Relaxed structures: P4/nmm NdSF(001) on F-43m GaAs(110)

3 cells of NdSF(001) on 2 of GaAs(110), with [100] along [1-10]; the film is strained by +1.6% and −4.2% in the plane and +1.6% along its normal. The learned potential PET-MAD placed the film on the substrate, for up to three pairs of terminations. DFT then relaxed up to 6 Å on each side of the interface, with the rest of the substrate held and the rest of the film rigid, and the same atoms of each slab alone.

The interface (24 As, 18 F, 24 Ga, 18 Nd and 18 S atoms), relaxed in r2SCAN+rVV10:
102
Lattice="3.9949 0 0 0 11.2994 0 0 0 57.6" pbc="T T F"
As 3.987 1.229 6.816
As 3.987 6.878 6.816
Ga 1.99 2.421 7.485
Ga 1.99 8.071 7.485
Ga 3.994 0.015 8.969
Ga 3.994 5.665 8.969
As 1.995 4.246 9.069
As 1.995 9.896 9.069
As 3.994 1.387 11.035
As 3.994 7.037 11.035
Ga 1.997 2.811 11.067
Ga 1.997 8.46 11.067
Ga 0 0 13.049
As 1.998 4.237 13.049
Ga 0 5.65 13.049
As 1.998 9.887 13.049
As 0 1.412 15.046
Ga 1.998 2.825 15.046
As 0 7.062 15.046
Ga 1.998 8.475 15.046
Ga 0 0 17.044
As 1.998 4.237 17.044
Ga 0 5.65 17.044
As 1.998 9.887 17.044
As 0 1.412 19.041
Ga 1.998 2.825 19.041
As 0 7.062 19.041
Ga 1.998 8.475 19.041
Ga 0 0 21.038
As 1.998 4.237 21.038
Ga 0 5.65 21.038
As 1.998 9.887 21.038
As 0 1.412 23.036
Ga 1.998 2.825 23.036
As 0 7.062 23.036
Ga 1.998 8.475 23.036
As 1.999 4.329 24.988
Ga 0.002 11.206 24.982
Ga 0.002 5.736 25.095
As 2 9.796 25.092
As 0.004 1.46 26.828
Ga 2.001 2.803 26.853
As 0.003 7.059 27.23
Ga 2.001 8.511 27.241
Ga 0.005 0.096 28.793
Ga 0.005 5.181 28.848
As 2.002 3.84 29.009
As 2.003 10.087 29.13
S 0.006 1.227 31.072
S 0.006 5.18 31.371
S 0.007 8.662 31.468
Nd 2.004 3.135 32.085
Nd 2.005 10.59 32.158
Nd 2.005 6.935 32.44
F 2.005 1.258 33.695
F 0.008 3.102 33.728
F 2.005 4.947 33.82
F 0.008 10.701 33.809
F 2.005 8.824 33.911
F 0.008 6.866 33.963
Nd 0.008 1.246 35.368
Nd 0.008 4.979 35.445
Nd 0.008 8.801 35.452
S 2.005 3.126 36.3
S 2.005 6.893 36.3
S 2.005 10.659 36.3
S 0.008 1.243 38.352
S 0.008 5.009 38.352
S 0.008 8.776 38.352
Nd 2.005 3.126 39.231
Nd 2.005 6.893 39.231
Nd 2.005 10.659 39.231
F 2.005 1.243 40.832
F 0.008 3.127 40.826
F 2.005 5.01 40.832
F 0.008 6.893 40.826
F 2.005 8.776 40.832
F 0.008 10.659 40.826
Nd 0.008 1.243 42.427
Nd 0.008 5.009 42.427
Nd 0.008 8.776 42.427
S 2.005 3.126 43.306
S 2.005 6.893 43.306
S 2.005 10.659 43.306
S 0.008 1.243 45.357
S 0.008 5.009 45.357
S 0.008 8.776 45.357
Nd 2.006 3.125 46.281
Nd 2.006 6.892 46.281
Nd 2.006 10.658 46.281
F 2.01 1.24 47.935
F 2.01 5.006 47.935
F 2.01 8.773 47.935
F 0.016 3.124 47.951
F 0.016 6.891 47.951
F 0.016 10.658 47.951
Nd 0.014 1.239 49.621
Nd 0.014 5.006 49.621
Nd 0.014 8.772 49.621
S 2.011 3.127 50.603
S 2.011 6.893 50.603
S 2.011 10.66 50.603

The strained slab of P4/nmm NdSF(001) alone (18 F, 18 Nd and 18 S atoms), relaxed in r2SCAN+rVV10:
54
Lattice="3.9949 0 0 0 11.2994 0 0 0 33.6" pbc="T T F"
S 0.009 1.259 7.231
S 0.009 5.025 7.232
S 0.009 8.792 7.231
Nd 2.006 3.142 8.194
Nd 2.007 6.908 8.194
Nd 2.007 10.675 8.194
F 2.008 1.259 9.777
F 0.01 3.14 9.812
F 2.008 5.025 9.777
F 0.01 6.907 9.812
F 2.008 8.791 9.777
F 0.01 10.674 9.812
Nd 0.011 1.258 11.39
Nd 0.011 5.024 11.39
Nd 0.011 8.79 11.39
S 2.008 3.141 12.271
S 2.008 6.907 12.271
S 2.008 10.674 12.271
S 0.011 1.257 14.322
S 0.011 5.024 14.322
S 0.011 8.79 14.322
Nd 2.008 3.141 15.202
Nd 2.008 6.907 15.202
Nd 2.008 10.674 15.202
F 2.008 1.258 16.803
F 0.011 3.141 16.797
F 2.008 5.024 16.803
F 0.011 6.908 16.797
F 2.008 8.791 16.803
F 0.011 10.674 16.797
Nd 0.011 1.257 18.398
Nd 0.011 5.024 18.398
Nd 0.011 8.79 18.398
S 2.008 3.141 19.277
S 2.008 6.907 19.277
S 2.008 10.674 19.277
S 0.011 1.257 21.328
S 0.011 5.024 21.328
S 0.011 8.79 21.328
Nd 2.009 3.14 22.252
Nd 2.009 6.906 22.252
Nd 2.009 10.673 22.252
F 2.013 1.254 23.906
F 0.018 3.139 23.921
F 2.013 5.021 23.906
F 0.018 6.905 23.921
F 2.013 8.787 23.906
F 0.018 10.672 23.921
Nd 0.017 1.254 25.592
Nd 0.017 5.02 25.592
Nd 0.017 8.787 25.592
S 2.014 3.142 26.574
S 2.014 6.908 26.574
S 2.014 10.674 26.574
